Relaxed structures: I41/amd Mg2NF(001) on Pm-3m KMnF3(100)

2 cells of Mg2NF(001) on 1 of KMnF3(100), with [1-10] along [011]; the film is strained by −0.1% and −0.1% in the plane and +0.1% along its normal. The learned potential PET-MAD placed the film on the substrate, for up to three pairs of terminations. DFT then relaxed up to 6 Å on each side of the interface, with the rest of the substrate held and the rest of the film rigid, and the same atoms of each slab alone.

The interface (46 F, 10 K, 32 Mg, 10 Mn and 16 N atoms), relaxed in r2SCAN+rVV10:
114
Lattice="5.8731 0 0 0 5.8731 0 0 0 51.2" pbc="T T F"
F 5.864 0.002 6.731
F 2.938 2.936 6.733
K 2.943 0.005 6.944
K 0 2.938 6.946
F 1.47 1.468 8.735
F 4.404 1.468 8.737
Mn 2.935 2.936 8.678
F 1.469 4.408 8.732
F 4.406 4.405 8.735
Mn 5.872 5.872 8.677
F 0.002 0 10.669
K 2.934 0.001 10.722
F 2.935 2.936 10.671
K 5.871 2.937 10.723
Mn 0 0 12.645
F 1.468 1.468 12.645
F 4.405 1.468 12.645
Mn 2.937 2.937 12.645
F 1.468 4.405 12.645
F 4.405 4.405 12.645
F 0 0 14.721
K 2.937 0 14.721
K 0 2.937 14.721
F 2.937 2.937 14.721
Mn 0 0 16.798
F 1.468 1.468 16.798
F 4.405 1.468 16.798
Mn 2.937 2.937 16.798
F 1.468 4.405 16.798
F 4.405 4.405 16.798
F 0 0 18.874
K 2.937 0 18.874
K 0 2.937 18.874
F 2.937 2.937 18.874
F 1.466 1.468 20.905
F 4.402 1.466 20.904
Mn 2.935 2.935 20.911
F 1.468 4.404 20.904
F 4.405 4.402 20.901
Mn 5.872 5.872 20.911
F 2.936 2.938 22.946
K 5.87 2.935 22.926
K 2.934 5.871 22.926
F 5.868 5.869 22.946
F 1.465 1.465 24.941
F 4.401 1.467 24.899
F 1.463 4.402 24.899
F 4.399 4.404 24.949
Mn 2.932 2.934 24.996
Mn 5.869 5.871 24.996
Mg 4.4 1.466 26.919
Mg 1.463 4.402 26.919
N 2.931 2.934 27.086
N 5.869 5.871 27.086
F 5.868 2.934 27.153
F 2.932 5.871 27.153
Mg 1.463 1.466 27.276
Mg 4.4 4.403 27.274
Mg 2.932 2.935 29.16
Mg 5.868 5.871 29.16
F 4.4 1.466 29.32
F 1.463 4.403 29.32
N 1.463 1.466 29.519
N 4.4 4.403 29.518
Mg 5.868 2.935 29.838
Mg 2.931 5.871 29.838
Mg 1.462 1.466 31.631
Mg 4.399 4.403 31.631
F 2.932 2.934 31.999
N 5.868 2.934 32.001
N 2.931 5.871 32.001
F 5.869 5.871 31.999
Mg 4.4 1.466 32.372
Mg 1.463 4.402 32.372
Mg 5.867 2.935 34.132
Mg 2.931 5.871 34.132
F 1.462 1.464 34.502
N 4.4 1.466 34.503
N 1.463 4.402 34.503
F 4.399 4.401 34.502
Mg 2.93 2.933 34.872
Mg 5.867 5.87 34.872
Mg 4.399 1.466 36.632
Mg 1.462 4.403 36.632
N 2.931 2.934 37.002
F 5.869 2.934 37
F 2.932 5.871 37
N 5.868 5.871 37.002
Mg 1.463 1.466 37.373
Mg 4.4 4.402 37.373
Mg 2.931 2.935 39.132
Mg 5.867 5.871 39.132
N 1.463 1.466 39.503
F 4.399 1.464 39.503
F 1.462 4.401 39.503
N 4.4 4.402 39.503
Mg 5.867 2.933 39.873
Mg 2.93 5.87 39.873
Mg 1.461 1.464 41.614
Mg 4.398 4.401 41.614
F 2.931 2.933 41.946
F 5.868 5.869 41.946
N 5.866 2.933 42.005
N 2.93 5.869 42.005
Mg 4.399 1.464 42.383
Mg 1.462 4.401 42.383
Mg 5.865 2.933 44.222
Mg 2.929 5.87 44.222
N 4.396 1.464 44.48
N 1.459 4.401 44.48
F 1.462 1.464 44.756
Mg 2.928 2.933 44.815
F 4.398 4.401 44.756
Mg 5.864 5.87 44.815

The strained slab of I41/amd Mg2NF(001) alone (16 F, 32 Mg and 16 N atoms), relaxed in r2SCAN+rVV10:
64
Lattice="5.8731 0 0 0 5.8731 0 0 0 32" pbc="T T F"
Mg 4.399 1.471 6.945
Mg 1.462 4.408 6.945
F 2.93 0.003 7.033
F 5.867 2.939 7.033
N 5.867 0.003 7.258
N 2.931 2.939 7.258
Mg 1.462 1.471 7.537
Mg 4.399 4.408 7.537
Mg 5.867 0.003 9.368
Mg 2.931 2.939 9.368
N 1.463 1.471 9.734
N 4.399 4.407 9.734
F 4.399 1.471 9.759
F 1.463 4.408 9.759
Mg 2.931 0.003 10.125
Mg 5.867 2.939 10.125
Mg 1.463 1.471 11.879
Mg 4.399 4.408 11.879
N 2.932 0.003 12.249
F 5.869 0.003 12.247
F 2.932 2.939 12.247
N 5.868 2.939 12.249
Mg 4.4 1.471 12.62
Mg 1.463 4.407 12.62
Mg 2.931 0.003 14.379
Mg 5.868 2.94 14.379
F 1.462 1.469 14.75
F 4.399 4.406 14.75
N 4.4 1.471 14.75
N 1.464 4.407 14.75
Mg 5.867 0.002 15.12
Mg 2.931 2.938 15.12
Mg 4.399 1.471 16.879
Mg 1.463 4.408 16.879
F 2.932 0.003 17.247
N 5.868 0.003 17.249
N 2.932 2.939 17.249
F 5.869 2.939 17.247
Mg 1.463 1.471 17.62
Mg 4.4 4.407 17.62
Mg 5.868 0.003 19.38
Mg 2.931 2.94 19.38
N 1.464 1.471 19.751
F 4.399 1.469 19.75
F 1.462 4.406 19.75
N 4.4 4.407 19.751
Mg 2.931 0.002 20.121
Mg 5.867 2.938 20.121
Mg 1.462 1.469 21.861
Mg 4.398 4.406 21.861
F 5.868 0.001 22.194
F 2.932 2.938 22.194
N 2.93 0.001 22.253
N 5.867 2.938 22.253
Mg 4.399 1.469 22.63
Mg 1.463 4.406 22.63
Mg 2.929 0.002 24.469
Mg 5.866 2.938 24.469
N 4.396 1.469 24.728
N 1.46 4.406 24.728
F 1.462 1.469 25.003
F 4.399 4.406 25.003
Mg 5.865 0.002 25.063
Mg 2.928 2.938 25.063

The interface (46 F, 10 K, 32 Mg, 10 Mn and 16 N atoms), relaxed in r2SCAN+rVV10:
114
Lattice="5.8731 0 0 0 5.8731 0 0 0 51.84" pbc="T T F"
Mn 5.871 0.001 6.715
F 1.468 1.473 6.663
F 4.406 1.469 6.662
Mn 2.934 2.937 6.715
F 1.464 4.411 6.663
F 4.401 4.406 6.662
K 2.941 0.003 8.602
K 0 2.944 8.605
F 5.87 0 8.673
F 2.935 2.936 8.674
Mn 5.872 -0.001 10.648
F 1.467 1.47 10.644
F 4.403 1.468 10.644
Mn 2.934 2.935 10.648
F 1.468 4.409 10.643
F 4.407 4.403 10.644
F 0 0 12.616
K 2.937 0 12.616
K 0 2.937 12.616
F 2.937 2.937 12.616
Mn 0 0 14.692
F 1.468 1.468 14.692
F 4.405 1.468 14.692
Mn 2.937 2.937 14.692
F 1.468 4.405 14.692
F 4.405 4.405 14.692
F 0 0 16.768
K 2.937 0 16.768
K 0 2.937 16.768
F 2.937 2.937 16.768
Mn 0 0 18.845
F 1.468 1.468 18.845
F 4.405 1.468 18.845
Mn 2.937 2.937 18.845
F 1.468 4.405 18.845
F 4.405 4.405 18.845
K 2.938 0.001 20.859
K 0 2.938 20.859
F 2.943 2.94 20.887
F 5.869 5.872 20.887
Mn 0.002 0.002 22.945
F 1.47 1.472 22.891
F 4.406 1.469 22.882
Mn 2.938 2.938 22.945
F 1.471 4.409 22.879
F 4.408 4.405 22.905
K 2.938 0.003 24.801
K 0.004 2.938 24.801
F 0.009 0.009 24.997
F 2.932 2.935 24.997
Mg 0.002 0.005 26.976
Mg 2.939 2.942 26.976
F 4.407 4.41 27.043
F 1.47 1.474 27.054
N 4.408 1.474 27.499
N 1.471 4.411 27.5
Mg 2.939 0.007 27.881
Mg 0.003 2.942 27.881
Mg 4.407 1.475 29.619
Mg 1.471 4.411 29.619
N 2.939 0.006 30.001
N 0.003 2.943 30.001
F 0.003 0.007 30.111
F 2.939 2.943 30.111
Mg 1.471 1.475 30.413
Mg 4.408 4.411 30.413
Mg 2.938 0.006 32.156
Mg 0.002 2.942 32.156
N 1.471 1.474 32.527
F 4.408 1.474 32.525
F 1.471 4.411 32.525
N 4.407 4.41 32.527
Mg 0.003 0.005 32.898
Mg 2.939 2.942 32.898
Mg 1.47 1.474 34.657
Mg 4.407 4.411 34.657
N 0.003 0.005 35.028
F 2.938 0.004 35.028
F 0.001 2.941 35.028
N 2.939 2.942 35.028
Mg 4.406 1.473 35.398
Mg 1.47 4.409 35.398
Mg 0.002 0.006 37.157
Mg 2.938 2.942 37.157
F 1.471 1.474 37.525
N 4.407 1.474 37.527
N 1.471 4.41 37.527
F 4.408 4.411 37.525
Mg 2.939 0.005 37.898
Mg 0.003 2.942 37.898
Mg 4.407 1.474 39.657
Mg 1.47 4.411 39.657
F 0.001 0.004 40.028
N 2.939 0.005 40.029
N 0.003 2.942 40.029
F 2.938 2.941 40.028
Mg 1.47 1.473 40.398
Mg 4.406 4.409 40.398
Mg 2.937 0.004 42.139
Mg 0.001 2.941 42.139
N 1.469 1.472 42.53
F 4.407 1.472 42.471
F 1.471 4.409 42.471
N 4.406 4.409 42.53
Mg 0.002 0.004 42.908
Mg 2.938 2.94 42.908
Mg 1.468 1.473 44.747
Mg 4.405 4.409 44.747
N 5.872 0.004 45.006
N 2.935 2.941 45.006
F 2.938 0.004 45.281
Mg 4.404 1.473 45.34
F 0.001 2.941 45.281
Mg 1.467 4.41 45.34
